Relaxed structures: Fm-3m Au(100) on F-43m CuI(100)

4 cells of Au(100) on 2 of CuI(100), with [01-1] along [001]; the film is strained by +2.9% and +2.9% in the plane and −5.5% along its normal. The learned potential PET-MAD placed the film on the substrate, for up to three pairs of terminations. DFT then relaxed up to 6 Å on each side of the interface, with the rest of the substrate held and the rest of the film rigid, and the same atoms of each slab alone.

The interface (Au24Cu14I14), relaxed in r2SCAN+rVV10:
52
Lattice="4.2321 4.2321 0 -4.2321 4.2321 0 0 0 44.8" pbc="T T F"
I -0.122 2.044 6.999
I 0.114 6.283 7.011
Cu 2.108 2.864 7.809
Cu 0.019 4.154 8.494
Cu -0.026 8.394 8.5
I -2.119 4.219 10.099
I 2.112 4.225 10.155
Cu -2.116 2.116 11.623
Cu 2.116 2.116 11.623
I 0 2.116 13.12
I 0 6.348 13.12
Cu 0 0 14.616
Cu 0 4.232 14.616
I -2.116 4.232 16.112
I 2.116 4.232 16.112
Cu -2.116 2.116 17.608
Cu 2.116 2.116 17.608
I 0 2.116 19.105
I 0 6.348 19.105
Cu 0 0 20.601
Cu 0 4.232 20.601
I -2.117 4.228 22.086
I 2.115 4.229 22.085
Cu -2.114 6.344 23.586
Cu 2.117 6.342 23.59
I 0.001 2.068 25.044
I -0.001 6.39 25.047
Cu -0.038 4.226 26.547
Au -0.048 2.089 28.057
Au -2.195 4.222 28.052
Au 2.112 4.221 28.056
Au -0.048 6.354 28.061
Au 2.07 2.105 30.002
Au -0.044 4.221 29.996
Au 4.189 4.222 29.996
Au 2.071 6.338 30.001
Au -0.046 2.105 31.941
Au -0.045 6.337 31.94
Au -2.161 4.221 31.975
Au 2.07 4.221 31.974
Au 2.07 2.105 33.912
Au -0.046 4.221 33.912
Au 4.186 4.221 33.912
Au 2.07 6.337 33.912
Au -0.047 2.102 35.879
Au -2.163 4.218 35.879
Au 2.069 4.218 35.879
Au -0.047 6.334 35.879
Au 2.071 2.102 37.804
Au -0.045 4.218 37.804
Au 4.187 4.218 37.804
Au 2.071 6.335 37.804

The strained slab of Fm-3m Au(100) alone (Au24), relaxed in r2SCAN+rVV10:
24
Lattice="4.2321 4.2321 0 -4.2321 4.2321 0 0 0 23.04" pbc="T T F"
Au -0.048 2.102 6.648
Au -2.164 4.218 6.648
Au 2.068 4.218 6.648
Au -0.048 6.335 6.648
Au 2.067 2.102 8.57
Au -0.049 4.218 8.57
Au 4.183 4.218 8.57
Au 2.067 6.334 8.57
Au -0.05 2.102 10.541
Au -2.166 4.218 10.541
Au 2.067 4.218 10.541
Au -0.05 6.335 10.541
Au 2.067 2.103 12.5
Au -0.049 4.219 12.5
Au 4.183 4.219 12.5
Au 2.067 6.335 12.5
Au -0.05 2.1 14.467
Au -2.166 4.216 14.467
Au 2.066 4.216 14.467
Au -0.05 6.332 14.467
Au 2.068 2.1 16.392
Au -0.048 4.216 16.392
Au 4.184 4.216 16.392
Au 2.068 6.333 16.392

The interface (Au24Cu14I14), relaxed in r2SCAN+rVV10:
52
Lattice="4.2321 4.2321 0 -4.2321 4.2321 0 0 0 46.08" pbc="T T F"
I -0.016 2.108 6.951
Cu -0.004 3.424 9.049
Cu -0.004 0.801 9.054
I -2.119 4.234 10.271
I 2.111 4.23 10.272
Cu -2.106 6.347 11.777
Cu 2.11 6.347 11.773
I 0 2.116 13.277
I 0 6.348 13.277
Cu 0 0 14.773
Cu 0 4.232 14.773
I -2.116 4.232 16.269
I 2.116 4.232 16.269
Cu -2.116 2.116 17.766
Cu 2.116 2.116 17.766
I 0 2.116 19.262
I 0 6.348 19.262
Cu 0 0 20.758
Cu 0 4.232 20.758
I -2.116 4.232 22.254
I 2.116 4.232 22.254
Cu -2.095 2.126 23.754
Cu -2.088 6.338 23.769
I 0.015 2.167 25.221
I 0.034 6.314 25.246
Cu 3.901 4.248 26.639
I -1.992 4.278 27.419
Cu 1.706 4.422 27.718
Au 3.8 4.431 29.23
Au 1.748 2.349 29.323
Au 1.735 6.492 29.359
Au -0.205 4.446 29.508
Au -0.334 2.277 31.327
Au -2.496 4.444 31.287
Au -0.348 6.596 31.341
Au 1.815 4.441 31.36
Au 1.78 2.32 33.282
Au -0.354 4.437 33.269
Au 3.893 4.441 33.303
Au 1.784 6.57 33.279
Au -0.341 2.326 35.234
Au -2.457 4.442 35.234
Au 1.775 4.442 35.234
Au -0.341 6.558 35.234
Au 1.774 2.323 37.201
Au -0.342 4.439 37.201
Au 3.89 4.439 37.201
Au 1.774 6.556 37.201
Au -0.34 2.324 39.126
Au -2.456 4.44 39.126
Au 1.776 4.44 39.126
Au -0.34 6.556 39.126
